Relaxed surfaces of Ga3Hf6SiGe6Te2 (Imm2)

Miller indices refer to the conventional cell with roughly a = 3.8 Å, b = 3.8 Å, c = 48.0 Å. A slab's termination, or an adsorbate's site, needn't be the most stable one. Unless it was free, the lattice is the bulk crystal's, which may come from another functional.

A (001) slab (3 Ga, 6 Ge, 6 Hf, 1 Si and 2 Te atoms), relaxed in r2SCAN+rVV10 with the first 10 atoms held:
18
Lattice="3.7387 0 0 0 3.7542 0 0 0 36.5396" pbc="T T F"
Hf 0 0 13.058
Ge 1.869 1.877 13.822
Ge 1.869 0 15.708
Hf 0 1.877 16.085
Ga 0 0 18.342
Ga 1.869 1.877 18.332
Hf 1.869 0 20.556
Si 0 1.877 21.005
Ge 1.869 1.877 22.786
Hf 0 0 23.447
Te 0 0 7.446
Hf 1.869 1.877 8.783
Ge 1.869 0 10.884
Ge 0 1.877 10.902
Ge 1.869 0 25.635
Ga 0 1.877 25.684
Hf 1.869 1.877 27.813
Te 0 0 29.103

A (116) slab (15 Ga, 30 Ge, 30 Hf, 5 Si and 10 Te atoms), relaxed in r2SCAN+rVV10 with the first 31 atoms held:
90
Lattice="5.2983 0 0 -0.0328 25.5743 0 0 0 27.1668" pbc="T T F"
Hf 1.363 22.332 11.542
Hf 0.055 9.907 11.661
Si 4.012 22.758 11.682
Ga 0.044 19.815 12.113
Ga 2.693 19.806 12.11
Hf 0.066 4.059 12.536
Ge 4.023 16.9 12.553
Hf 1.374 17.258 12.671
Te 2.715 5.232 12.919
Hf 2.704 13.969 12.989
Ge 1.396 1.582 13.12
Ga 4.045 1.623 13.133
Ge 0.055 14.695 13.226
Ge 2.693 24.039 13.494
Ge 1.385 11.499 13.575
Ge 4.034 11.511 13.579
Hf 0.044 24.668 13.7
Te 0.066 7.864 13.78
Hf 4.023 21.508 14.06
Hf 2.715 9.084 14.179
Si 1.374 21.935 14.2
Ga 0.055 18.983 14.628
Ga 2.704 18.992 14.631
Hf 2.726 3.236 15.054
Ge 1.385 16.077 15.071
Hf 4.034 16.435 15.189
Te 0.077 4.409 15.437
Hf 0.066 13.146 15.507
Ge 4.056 0.759 15.638
Ga 1.407 0.8 15.651
Ge 2.715 13.872 15.744
Ge 4.108 18.295 7.248
Te 2.725 6.517 7.408
Hf 1.469 18.726 7.739
Hf 0.086 5.558 7.82
Ge 0.108 16.226 7.877
Ge 1.213 3.142 8.028
Ge 2.694 0.022 8.194
Ga 3.898 2.959 8.152
Hf 2.781 15.713 8.194
Ge 1.441 13.168 8.407
Ge 4.052 13.181 8.5
Te 0.058 9.646 8.645
Hf 0.066 0.614 8.716
Si 1.304 23.67 9.017
Hf 2.715 10.766 9.217
Hf 3.94 23.241 9.156
Ga 0.089 20.717 9.276
Ga 2.74 20.643 9.517
Hf 2.672 4.825 9.952
Ge 1.392 17.654 10.068
Hf 4.07 18.039 10.11
Te 0.041 6.121 10.478
Hf 0.077 14.854 10.481
Ga 1.331 2.418 10.557
Ge 3.989 2.363 10.656
Ge 2.72 15.485 10.774
Ge 1.388 12.387 11.015
Ge 4.045 12.36 11.022
Ge 0.02 24.854 11.027
Hf 2.641 25.469 11.136
Te 2.702 8.689 11.232
Ge 0.025 23.269 15.997
Ge 1.402 10.702 16.134
Ge 4.036 10.682 16.117
Te 2.718 6.972 16.242
Hf 2.662 23.798 16.23
Hf 1.427 20.733 16.588
Hf 0.069 8.312 16.71
Si 4.036 21.151 16.691
Ga 0.117 18.218 17.086
Ga 2.763 18.155 17.071
Hf 0.118 2.394 17.424
Hf 1.355 15.586 17.731
Hf 2.743 12.448 17.947
Te 2.786 3.25 18.139
Ge 3.992 15.197 18.055
Ga 3.997 25.323 18.238
Ge 1.28 25.478 18.216
Ge 0.087 13.134 18.41
Ge 4.055 10.025 18.634
Hf 0.106 22.798 18.591
Ge 1.392 10.037 18.692
Hf 2.707 7.654 18.889
Ge 2.726 22.351 18.895
Hf 4.026 19.877 18.983
Te 0.066 6.61 19.265
Si 1.355 20.254 19.358
Ga 5.221 17.342 19.488
Ga 2.542 17.533 19.545

A (114) slab (12 Ga, 24 Ge, 24 Hf, 4 Si and 8 Te atoms), relaxed in r2SCAN+rVV10 with the first 28 atoms held:
72
Lattice="5.2983 0 0 2.6273 24.8788 0 0 0 25.1731" pbc="T T F"
Hf 2.682 16.899 10.818
Ge 5.331 17.645 10.981
Hf 4.001 24.507 11.121
Si 4.023 0.067 11.216
Hf 5.342 6.993 11.371
Te 2.693 8.199 11.633
Ge 4.012 14.513 11.654
Ge 6.661 14.5 11.651
Ga 2.682 22.061 11.943
Ga 5.331 22.052 11.941
Ge 1.374 4.589 12.202
Ga 4.023 4.63 12.211
Te 5.342 10.904 12.223
Hf 2.693 12.159 12.496
Ge 6.661 19.206 12.677
Hf 4.012 19.574 12.757
Ge 2.704 1.525 12.89
Hf 5.353 2.171 13.031
Hf 5.342 16.335 13.407
Ge 2.693 17.081 13.569
Hf 6.661 23.943 13.709
Si 4.012 24.381 13.805
Hf 2.704 6.429 13.959
Te 5.353 7.635 14.222
Ge 4.023 13.936 14.239
Ge 6.672 13.948 14.242
Ga 2.693 21.488 14.53
Ga 5.342 21.497 14.532
Ge 6.741 20.061 7.244
Ge 2.555 2.541 7.512
Hf 4.106 20.516 7.692
Hf 5.229 3.103 8.028
Ge 2.729 18.061 8.083
Hf 5.41 17.563 8.423
Si 1.264 0.692 8.488
Te 5.36 8.401 8.606
Hf 3.899 0.269 8.665
Ga 2.73 22.683 8.928
Hf 2.716 7.426 9.039
Ge 4.065 15.041 8.984
Ge 6.673 15.059 9.051
Ga 5.384 22.593 9.255
Ge 3.963 5.092 9.494
Te 2.69 11.576 9.542
Ga 1.291 5.089 9.575
Hf 5.341 12.735 9.999
Ge 4.026 19.729 10.134
Hf 6.705 20.079 10.128
Ge 5.296 2.085 10.402
Hf 2.631 2.674 10.447
Ga 1.428 3.995 14.717
Ge 4.056 4.01 14.736
Te 2.693 10.261 14.753
Hf 5.34 11.629 15.095
Hf 6.613 18.977 15.383
Hf 2.633 1.47 15.59
Ge 3.952 18.623 15.765
Ge 5.282 0.893 15.887
Hf 2.703 15.875 15.899
Hf 3.952 23.358 16.227
Ge 5.348 16.6 16.287
Hf 5.487 5.766 16.395
Si 6.565 23.706 16.508
Ge 4.028 13.528 16.802
Ge 6.672 13.552 16.856
Te 2.824 6.821 16.971
Ga 5.179 20.883 17.006
Ga 2.514 21.052 17.043
Ga 4.277 3.09 17.161
Ge 1.528 3.499 17.192
Hf 2.688 11.205 17.32
Te 5.342 10.228 17.825

A (118) slab (15 Ga, 30 Ge, 30 Hf, 5 Si and 10 Te atoms), relaxed in r2SCAN+rVV10 with the first 35 atoms held:
90
Lattice="5.2983 0 0 2.6054 26.5173 0 0 0 26.9804" pbc="T T F"
Ge 2.693 22.126 11.543
Ga 4.012 25.304 11.483
Ge 6.661 25.265 11.466
Te 5.375 2.4 11.613
Hf 5.342 22.732 11.807
Hf 4.023 19.553 11.866
Si 6.672 19.964 12.045
Ga 2.704 16.993 12.195
Ga 5.353 16.984 12.191
Ge 1.385 14.049 12.357
Hf 5.364 11.091 12.512
Hf 4.034 14.395 12.507
Te 2.726 4.937 12.72
Ge 2.715 11.791 12.817
Ge 1.396 8.587 12.866
Ge 4.045 8.576 12.861
Hf 5.375 6.114 13.233
Hf 0.088 0.21 13.548
Ge 4.023 24.206 13.895
Ga 6.672 24.245 13.912
Te 2.737 1.341 14.042
Ge 5.353 21.067 13.971
Hf 2.704 21.673 14.235
Hf 6.683 18.494 14.294
Si 4.034 18.905 14.474
Ga 2.715 15.926 14.62
Ga 5.364 15.934 14.624
Ge 4.045 12.991 14.785
Hf 2.726 10.032 14.941
Hf 1.396 13.336 14.936
Te 5.386 3.879 15.148
Ge 5.375 10.732 15.246
Ge 1.407 7.517 15.289
Ge 4.056 7.529 15.294
Hf 2.737 5.056 15.661
Ge 6.77 15.96 7.211
Ge 2.77 13.838 7.633
Hf 4.13 16.336 7.737
Te 2.724 7.223 7.794
Ge 4.112 10.75 7.873
Hf 5.445 13.302 7.906
Ge 1.423 10.754 7.98
Hf 5.383 8.294 8.45
Te 2.764 3.115 8.615
Hf 5.428 2.129 8.915
Ge 5.344 23.132 8.867
Ga 6.542 26.055 9.02
Ge 3.86 26.221 8.977
Hf 2.711 23.678 9.403
Ga 2.755 18.164 9.464
Si 3.977 21.129 9.476
Hf 6.61 20.686 9.573
Ga 5.407 18.068 9.69
Ge 4.058 15.048 9.957
Hf 6.736 15.419 10.035
Hf 2.74 12.223 10.099
Te 5.373 5.988 10.24
Ge 1.412 9.688 10.407
Ge 4.05 9.718 10.399
Ge 5.382 12.815 10.451
Hf 2.727 7.191 10.757
Hf 2.71 1.215 11.011
Hf 5.352 25.602 16.023
Ga 4.064 23.091 16.344
Ge 6.699 23.088 16.325
Ge 2.693 20.045 16.394
Te 0.111 0.297 16.538
Hf 4.091 17.467 16.735
Hf 5.334 20.524 16.668
Si 6.702 17.866 16.876
Ga 2.782 14.918 16.992
Ga 5.427 14.86 16.972
Hf 5.403 9.091 17.288
Hf 4.017 12.24 17.385
Ge 1.419 6.621 17.737
Ge 1.354 11.82 17.668
Hf 5.368 4.249 17.845
Ge 4.057 6.63 17.799
Ge 2.747 9.731 17.822
Te 2.724 3.178 18.103
Hf 2.77 24.538 18.246
Ga 6.649 21.854 18.821
Ge 3.942 21.988 18.834
Hf 2.769 19.31 18.931
Hf 6.691 16.383 19.039
Te 5.446 25.277 19.065
Ge 5.389 18.848 19.194
Ga 2.594 13.821 19.302
Ga 5.215 13.994 19.372
Si 4.018 16.713 19.444

A (118) slab (15 Ga, 30 Ge, 30 Hf, 5 Si and 10 Te atoms), relaxed in r2SCAN+rVV10 with the first 36 atoms held:
90
Lattice="5.2983 0 0 2.6054 26.5173 0 0 0 26.9959" pbc="T T F"
Hf 5.298 8.678 11.285
Ge 1.33 6.158 11.632
Ga 3.979 6.197 11.649
Ge 2.66 3.018 11.708
Te 2.649 9.81 11.779
Hf 3.99 0.445 12.031
Hf 5.309 3.625 11.972
Si 1.341 0.857 12.211
Ga 2.627 24.395 12.357
Ga 5.276 24.403 12.361
Ge 3.957 21.459 12.522
Hf 2.638 18.501 12.678
Hf 6.606 21.805 12.673
Te 5.298 12.348 12.885
Ge 3.968 15.998 13.031
Ge 6.617 15.986 13.026
Ge 5.287 19.201 12.983
Hf 2.649 13.525 13.398
Hf 2.66 7.62 13.714
Ge 5.32 1.96 14.136
Ga 1.341 5.138 14.077
Ge 3.99 5.099 14.06
Te 5.309 8.751 14.207
Hf 2.671 2.566 14.401
Hf 3.957 25.904 14.46
Si 6.606 26.315 14.639
Ga 2.638 23.345 14.789
Ga 5.287 23.336 14.785
Ge 6.617 20.401 14.951
Hf 5.298 17.442 15.106
Hf 3.968 20.746 15.101
Te 2.66 11.289 15.313
Ge 2.649 18.143 15.411
Ge 3.979 14.928 15.455
Ge 6.628 14.939 15.46
Hf 5.309 12.466 15.826
Ge 3.94 23.491 7.346
Ga 2.976 26.201 7.581
Ga 3.014 0.135 7.791
Ge 5.314 21.338 7.786
Te 5.297 14.705 7.945
Hf 6.607 23.921 7.867
Ge 6.69 18.235 8.017
Hf 2.686 20.828 8.044
Ge 4.002 18.251 8.162
Hf 2.661 15.763 8.606
Te 5.355 10.534 8.821
Ge 5.324 4.027 9.05
Hf 2.72 9.55 9.085
Ga 1.234 7.016 9.228
Ge 3.854 7.125 9.164
Si 3.962 2.013 9.482
Hf 1.316 1.533 9.625
Hf 2.676 4.573 9.586
Ga 2.642 25.431 10.009
Ga 5.277 25.383 9.982
Ge 6.621 22.466 10.079
Hf 4.004 22.848 10.201
Hf 5.327 19.66 10.286
Te 2.648 13.426 10.388
Ge 3.987 17.124 10.573
Ge 6.623 17.154 10.569
Ge 2.673 20.232 10.592
Hf 5.3 14.621 10.914
Hf 5.326 6.51 16.188
Ge 2.657 0.945 16.533
Ge 1.367 4.013 16.484
Ga 4.024 4.003 16.516
Te 2.688 7.734 16.689
Hf 5.302 1.448 16.834
Hf 6.661 24.896 16.898
Si 3.988 25.277 17.009
Ga 5.352 22.22 17.305
Hf 6.559 19.583 17.411
Hf 2.665 16.469 17.457
Ga 2.681 22.164 17.47
Ge 3.895 19.181 17.589
Ge 3.98 14.015 17.911
Ge 6.614 14.028 17.943
Hf 2.645 11.645 18.011
Ge 5.296 17.136 18.047
Te 5.299 10.571 18.262
Hf 2.743 5.477 18.408
Ga 1.31 2.849 18.961
Ge 3.916 2.928 19.015
Hf 2.772 0.304 19.068
Te 5.421 6.235 19.22
Hf 4.071 23.937 19.189
Ge 2.714 26.391 19.303
Si 6.711 24.311 19.636

A (116) slab (15 Ga, 30 Ge, 30 Hf, 5 Si and 10 Te atoms), relaxed in r2SCAN+rVV10 with the first 31 atoms held:
90
Lattice="5.2983 0 0 -0.0328 25.5743 0 0 0 27.1614" pbc="T T F"
Ge 2.66 3.404 11.402
Ge 1.319 16.438 11.483
Ge 3.968 16.45 11.487
Hf 0.011 4.033 11.607
Te 0 12.803 11.688
Hf 3.99 0.873 11.968
Si 1.341 1.3 12.107
Hf 2.649 14.023 12.087
Ga -0.011 23.922 12.536
Ga 2.638 23.931 12.539
Hf 2.66 8.175 12.962
Ge 1.319 21.016 12.979
Hf 3.968 21.374 13.096
Te 0.011 9.348 13.345
Hf 0 18.086 13.415
Ge 3.99 5.699 13.546
Ga 1.341 5.739 13.559
Ge 2.649 18.812 13.652
Ge 0.022 2.581 13.92
Ge 1.33 15.627 14.005
Ge 3.979 15.615 14.001
Hf 2.671 3.21 14.125
Te 2.66 11.98 14.206
Hf 1.352 0.05 14.486
Si 4.001 0.477 14.625
Hf 0.011 13.2 14.605
Ga 0 23.108 15.057
Ga 2.649 23.099 15.054
Hf 0.022 7.352 15.48
Ge 3.979 20.193 15.497
Hf 1.33 20.551 15.614
Ga 2.307 25.296 7.622
Ge 1.264 22.577 7.688
Ga 4.982 0.124 7.764
Te 0.028 10.642 7.826
Hf 3.943 23.009 8.141
Ge 2.628 20.465 8.227
Hf 2.686 9.694 8.257
Ge 3.828 7.268 8.469
Ga 1.237 7.115 8.603
Hf 0.016 19.868 8.589
Ge 0.032 4.188 8.681
Ge 4.035 17.305 8.83
Ge 1.335 17.333 8.975
Hf 2.678 4.733 9.13
Te 2.641 13.764 9.073
Si 3.957 2.174 9.279
Hf 1.305 1.719 9.469
Hf 0.001 14.891 9.648
Ga 0.059 24.66 10.073
Ga 2.697 24.741 10.091
Hf 5.276 8.946 10.37
Ge 3.981 21.749 10.453
Hf 1.366 22.159 10.54
Te 2.647 10.253 10.911
Hf 2.68 18.965 10.918
Ga 3.953 6.547 10.997
Ge 1.313 6.479 11.089
Ge 0.026 19.59 11.181
Te 2.679 8.569 15.888
Hf 2.629 17.313 15.962
Ge 1.356 4.874 16.064
Ga 4.013 4.869 16.099
Ge 0.019 18.06 16.13
Ge 2.657 1.807 16.4
Ge 1.33 14.824 16.545
Ge 3.986 14.839 16.556
Hf 0.002 2.347 16.655
Te 0.008 11.109 16.676
Hf 4.026 24.862 17.01
Hf 2.651 12.447 17.137
Si 1.352 25.256 17.083
Ga 2.717 22.243 17.667
Hf 2.725 6.531 17.841
Ga 0.049 22.197 17.84
Hf 3.922 19.629 18.027
Hf 0.02 16.572 18.347
Ge 1.261 19.26 18.258
Ga 1.315 3.957 18.633
Te 0.093 7.393 18.554
Ge 3.916 4.045 18.682
Ge 2.653 17.265 18.901
Hf 2.773 1.424 18.982
Ge 1.328 14.159 19.072
Ge 3.964 14.178 19.101
Ge 0.111 1.014 19.254
Hf -0.006 11.792 19.322
Hf 1.435 24.135 19.38
Te 2.651 10.751 19.7
Si 4.074 24.551 19.791

A (114) slab (12 Ga, 24 Ge, 24 Hf, 4 Si and 8 Te atoms), relaxed in r2SCAN+rVV10 with the first 26 atoms held:
72
Lattice="5.2983 0 0 2.6273 24.8788 0 0 0 25.0657" pbc="T T F"
Hf 2.649 14.415 10.643
Ge 6.617 21.462 10.824
Hf 3.968 21.831 10.904
Ge 2.66 3.781 11.037
Hf 5.309 4.428 11.178
Hf 5.298 18.591 11.553
Ge 2.649 19.337 11.716
Hf 3.99 1.321 11.856
Si 1.341 1.759 11.952
Hf 2.66 8.686 12.106
Te 5.309 9.892 12.369
Ge 3.979 16.193 12.386
Ge 6.628 16.205 12.389
Ga 2.649 23.745 12.677
Ga 5.298 23.754 12.679
Ga 1.341 6.323 12.946
Ge 3.99 6.281 12.937
Te 2.66 12.597 12.958
Hf 5.309 13.851 13.232
Ge 3.979 20.898 13.412
Hf 6.628 21.267 13.492
Ge 5.32 3.217 13.625
Hf 2.671 3.863 13.766
Hf 2.66 18.027 14.142
Ge 5.309 18.773 14.304
Hf 1.352 0.757 14.445
Te 2.634 14.202 7.533
Ga 5.237 24.794 7.622
Ga 7.883 24.866 7.645
Ga 5.98 6.573 7.876
Ge 3.675 7.468 7.948
Ge 3.926 21.928 7.984
Ge 5.395 4.057 8.212
Hf 5.279 14.947 8.365
Hf 6.606 22.402 8.36
Hf 2.775 4.879 8.656
Ge 5.291 19.919 8.808
Si 3.974 2.142 8.989
Hf 2.674 19.322 9.123
Hf 1.34 1.884 9.281
Hf 5.124 9.116 9.602
Te 2.506 10.355 9.579
Ge 6.628 16.849 9.711
Ge 3.964 16.851 9.727
Ga 2.691 24.269 10.132
Ga 5.328 24.278 10.133
Ge 1.304 6.815 10.419
Ga 3.93 6.802 10.398
Te 5.282 13.066 10.358
Si 3.983 1.229 14.481
Hf 5.28 8.102 14.701
Te 2.621 9.465 14.965
Ge 3.998 15.665 14.963
Ge 6.611 15.667 14.991
Ga 2.705 23.119 15.417
Ga 5.341 23.113 15.536
Ge 1.329 5.659 15.578
Ga 4.011 5.683 15.556
Te 5.229 12.159 15.737
Hf 2.588 13.381 15.695
Hf 3.965 20.581 15.989
Hf 5.41 3.199 16.204
Ge 6.591 20.42 16.283
Ge 2.735 2.737 16.469
Hf 5.456 17.547 16.678
Hf 4.096 0.32 16.878
Hf 2.608 7.599 16.953
Ge 2.755 18.459 17.137
Si 1.425 0.803 17.247
Ge 6.522 14.926 17.524
Ge 3.461 15.964 17.571
Te 5.261 8.276 17.797

A (112) slab (12 Ga, 24 Ge, 24 Hf, 4 Si and 8 Te atoms), relaxed in r2SCAN+rVV10 with the first 28 atoms held:
72
Lattice="5.2983 0 0 -0.0109 24.452 0 0 0 25.0783" pbc="T T F"
Ga 0.011 23.872 10.705
Ga 2.66 23.881 10.706
Ge 0.022 3.847 11.187
Ge 1.341 16.332 11.216
Ge 3.99 16.344 11.217
Hf 2.671 4.505 11.259
Hf 0.022 8.837 11.731
Ge 1.341 21.119 11.737
Hf 3.99 21.494 11.778
Te 2.671 10.064 11.865
Te 0.022 12.817 12.165
Hf 1.352 1.488 12.263
Si 4.001 1.934 12.311
Hf 2.671 14.093 12.304
Ge 1.352 6.534 12.813
Ga 4.001 6.577 12.817
Hf 0.022 18.342 12.767
Ge 2.671 19.101 12.85
Ga 0.022 23.594 13.339
Ga 2.671 23.585 13.338
Ge 2.682 3.56 13.821
Ge 4.001 16.045 13.849
Hf 0.033 4.218 13.893
Ge 1.352 16.057 13.85
Hf 2.682 8.55 14.365
Ge 4.001 20.832 14.371
Hf 1.352 21.207 14.412
Te 0.033 9.777 14.499
Ge 2.646 19.72 7.469
Ga 3.393 6.334 7.719
Ge 1.07 7.196 7.734
Hf -0.005 19.056 7.806
Ga 0.042 24.155 8.153
Ga 2.669 24.159 8.162
Ge 2.763 3.857 8.341
Ge 4.046 16.615 8.508
Ge 1.36 16.658 8.612
Ge 4.002 21.569 8.622
Hf 0.142 4.705 8.704
Te 5.157 10.219 9.034
Hf 1.356 21.747 9.102
Hf 2.491 9.024 9.209
Si 1.338 2.072 9.331
Te 2.652 13.248 9.422
Hf 4.003 1.784 9.619
Hf 0.016 14.408 9.762
Ga 1.298 6.791 10.234
Ge 3.963 6.805 10.248
Hf 2.67 18.687 10.176
Ge 0.002 19.447 10.329
Te 2.658 12.427 14.758
Hf 4.066 1.251 14.89
Si 1.391 1.649 14.878
Hf 0.011 13.845 14.93
Hf 2.61 18.159 15.372
Ga 1.39 6.214 15.493
Ge 4.004 6.193 15.523
Ge 5.276 18.724 15.71
Ga 2.69 23.283 16.028
Ga 0.028 23.289 16.341
Hf 2.806 3.805 16.395
Ge 3.97 15.907 16.435
Ge 1.302 15.904 16.489
Ge 0.125 3.394 16.727
Hf 5.284 8.245 16.73
Hf 3.936 20.874 16.923
Hf 2.617 13.644 17.204
Ge 1.3 20.313 17.16
Hf 1.494 1.029 17.355
Te 2.641 9.083 17.435
Si 4.135 1.498 17.682
Te 5.272 12.717 17.807

A (112) slab (12 Ga, 24 Ge, 24 Hf, 4 Si and 8 Te atoms), relaxed in r2SCAN+rVV10 with the first 30 atoms held:
72
Lattice="5.2983 0 0 -0.0109 24.452 0 0 0 25.0526" pbc="T T F"
Hf 2.66 9.124 10.677
Ge 3.979 21.406 10.683
Hf 1.33 21.781 10.724
Te 0.011 10.351 10.811
Te 2.66 13.104 11.111
Hf 3.99 1.775 11.209
Si 1.341 2.221 11.257
Hf 0.011 14.38 11.25
Hf 2.66 18.629 11.713
Ge 3.99 6.821 11.759
Ga 1.341 6.864 11.763
Ge 0.011 19.388 11.796
Ga 0.011 23.872 12.285
Ga 2.66 23.881 12.286
Ge 0.022 3.847 12.767
Hf 2.671 4.505 12.839
Ge 1.341 16.332 12.795
Ge 3.99 16.344 12.797
Hf 0.022 8.837 13.311
Ge 1.341 21.119 13.317
Te 2.671 10.064 13.445
Hf 3.99 21.494 13.358
Te 0.022 12.817 13.745
Hf 1.352 1.488 13.842
Si 4.001 1.934 13.891
Hf 2.671 14.093 13.884
Hf 0.022 18.342 14.347
Ge 1.352 6.534 14.392
Ga 4.001 6.577 14.397
Ge 2.671 19.101 14.429
Ge 5.132 4.31 7.298
Ge 1.352 16.996 7.648
Ge 4.012 17.086 7.623
Hf 2.511 4.906 7.761
Te 2.668 10.24 7.787
Ge 1.438 21.421 7.863
Hf 4.11 21.923 8.178
Hf 0.022 9.302 8.315
Te 0.027 13.594 8.351
Si 3.827 2.565 8.459
Hf 1.167 2.173 8.688
Hf 2.687 14.794 8.713
Ge 2.756 19.445 8.772
Ge 1.268 7.036 9.02
Ga 2.806 24.35 8.963
Ga 3.897 7.038 9.099
Hf 0.103 19.018 9.141
Ga 0.096 24.131 9.615
Ge 2.596 4.143 10.231
Hf 5.228 4.729 10.213
Ge 1.344 16.664 10.216
Ge 4 16.657 10.197
Ga 0.028 23.613 14.848
Ga 2.675 23.544 14.858
Hf 5.229 4.106 15.459
Ge 1.336 16.099 15.521
Ge 3.982 16.086 15.541
Ge 2.584 3.525 15.792
Hf 2.788 8.489 15.84
Hf 1.288 21.148 16.026
Te 0.126 9.604 16.255
Hf 0.015 13.866 16.253
Hf 3.925 1.161 16.4
Ge 3.937 20.86 16.465
Si 1.238 1.555 16.651
Te 2.672 12.872 16.763
Hf 2.673 18.215 16.809
Ga 1.608 5.815 16.881
Ge 4.128 6.307 16.905
Ge 0.019 18.854 17.244
Ga 5.199 23.274 17.385
Ga 2.527 23.36 17.407

A (110) slab (12 Ga, 24 Ge, 24 Hf, 4 Si and 8 Te atoms), relaxed in r2SCAN+rVV10 with the first 36 atoms held:
72
Lattice="5.2983 0 0 -2.6491 24.3081 0 0 0 24.2719" pbc="T T F"
Ga 0.011 0.003 10.149
Ge 2.66 4.448 10.149
Hf 0.011 5.109 10.149
Hf 2.66 9.467 10.149
Te 0.011 10.701 10.149
Te 2.66 13.47 10.149
Hf 0.011 14.754 10.149
Hf 2.66 19.028 10.149
Ge 0.011 19.791 10.149
Ga 0.011 24.302 10.149
Hf 3.99 2.218 11.474
Si 1.341 2.667 11.474
Ga 1.341 7.337 11.474
Ge 3.99 7.295 11.474
Ge -1.308 16.874 11.474
Ge 1.341 16.862 11.474
Ge 1.341 21.678 11.474
Hf -1.308 22.055 11.474
Ga 2.671 0.003 12.798
Ge 0.022 4.448 12.798
Hf 2.671 5.109 12.798
Hf 0.022 9.467 12.798
Te 2.671 10.701 12.798
Te 0.022 13.47 12.798
Hf 2.671 14.754 12.798
Hf 0.022 19.028 12.798
Ge 2.671 19.791 12.798
Ga -2.627 24.302 12.798
Hf 1.352 2.218 14.123
Si 4.001 2.667 14.123
Ge 1.352 7.295 14.123
Ga 4.001 7.337 14.123
Ge -1.297 16.862 14.123
Ge 1.352 16.874 14.123
Ge -1.297 21.678 14.123
Hf 1.352 22.055 14.123
Te 2.691 10.302 7.138
Te 0.022 13.838 7.157
Ge -0.062 4.329 7.325
Ge 2.641 19.87 7.334
Ga 0.006 0.001 7.589
Ga 2.682 0.049 7.598
Hf 2.594 4.971 7.659
Hf -0.012 19.175 7.689
Hf 0.05 9.412 7.768
Hf 2.674 14.79 7.768
Ge -1.288 21.792 8.31
Si 3.935 2.562 8.477
Ge 1.322 7.237 8.715
Ge -1.301 16.915 8.711
Hf 1.287 2.246 8.814
Ga 3.938 7.263 8.818
Ge 1.342 16.926 8.753
Hf 1.357 22.016 8.773
Hf 2.802 9.407 15.344
Hf -0.028 5.024 15.423
Hf 0.015 14.85 15.381
Hf 2.592 19.114 15.405
Ga 2.635 24.269 15.517
Te 0.139 10.537 15.645
Te 2.678 13.645 15.603
Ge 2.625 4.481 15.772
Ge -0.052 19.533 15.806
Ga 2.599 0.015 15.916
Hf 4.058 2.262 16.64
Ge 4.159 7.358 16.637
Ga 1.647 6.855 16.689
Ge 1.362 16.905 16.706
Ge -1.295 17.06 16.709
Hf -1.394 21.921 16.662
Si 1.399 2.587 16.891
Ge 1.273 21.399 16.937

A (110) slab (12 Ga, 24 Ge, 24 Hf, 4 Si and 8 Te atoms), relaxed in r2SCAN+rVV10 with the first 36 atoms held:
72
Lattice="5.2983 0 0 -2.6491 24.3081 0 0 0 26.921" pbc="T T F"
Hf 3.99 2.218 11.474
Si 1.341 2.667 11.474
Ga 1.341 7.337 11.474
Ge 3.99 7.295 11.474
Ge -1.308 16.874 11.474
Ge 1.341 16.862 11.474
Ge 1.341 21.678 11.474
Hf -1.308 22.055 11.474
Ga 2.671 0.003 12.798
Ge 0.022 4.448 12.798
Hf 2.671 5.109 12.798
Hf 0.022 9.467 12.798
Te 2.671 10.701 12.798
Te 0.022 13.47 12.798
Hf 2.671 14.754 12.798
Hf 0.022 19.028 12.798
Ge 2.671 19.791 12.798
Ga -2.627 24.302 12.798
Hf 1.352 2.218 14.123
Si 4.001 2.667 14.123
Ge 1.352 7.295 14.123
Ga 4.001 7.337 14.123
Ge -1.297 16.862 14.123
Ge 1.352 16.874 14.123
Ge -1.297 21.678 14.123
Hf 1.352 22.055 14.123
Ga 0.033 0.003 15.447
Ge 2.682 4.448 15.447
Hf 0.033 5.109 15.447
Hf 2.682 9.467 15.447
Te 0.033 10.701 15.447
Te 2.682 13.47 15.447
Hf 0.033 14.754 15.447
Hf 2.682 19.028 15.447
Ge 0.033 19.791 15.447
Ga 0.033 24.302 15.447
Ga -1.068 23.868 7.853
Ga 4.117 0.485 7.95
Si 3.99 2.931 8.696
Ge -1.375 21.385 8.669
Hf 1.29 2.165 8.935
Ge -1.323 16.918 8.887
Ge 1.341 17.021 8.878
Hf 1.313 22.086 8.913
Ge 0.088 19.528 9.682
Te 0.072 10.318 9.785
Ge 2.567 4.603 9.857
Te 2.685 13.608 10.007
Hf -0.084 4.961 10.24
Hf 0.038 14.847 10.206
Hf 2.728 19.119 10.169
Ga 2.665 0.007 10.268
Ga -2.619 24.259 10.252
Hf 2.733 9.463 10.406
Hf 4.019 2.304 16.683
Ga 1.395 7.265 16.72
Ge 4.023 7.291 16.712
Hf -1.37 21.927 16.705
Si 1.373 2.698 16.903
Ge -1.298 16.91 16.857
Ge 1.349 16.913 16.879
Ge 1.284 21.616 17.087
Hf 2.676 14.776 17.831
Hf 0.005 19.13 17.913
Hf 2.56 5.064 18.036
Hf 0.176 9.364 17.972
Te 2.816 10.549 18.278
Ge 2.665 19.858 18.279
Ge -0.055 4.113 18.35
Te 0.036 13.864 18.453
Ga 4.573 6.556 19.185
Ge 1.609 7.411 19.257
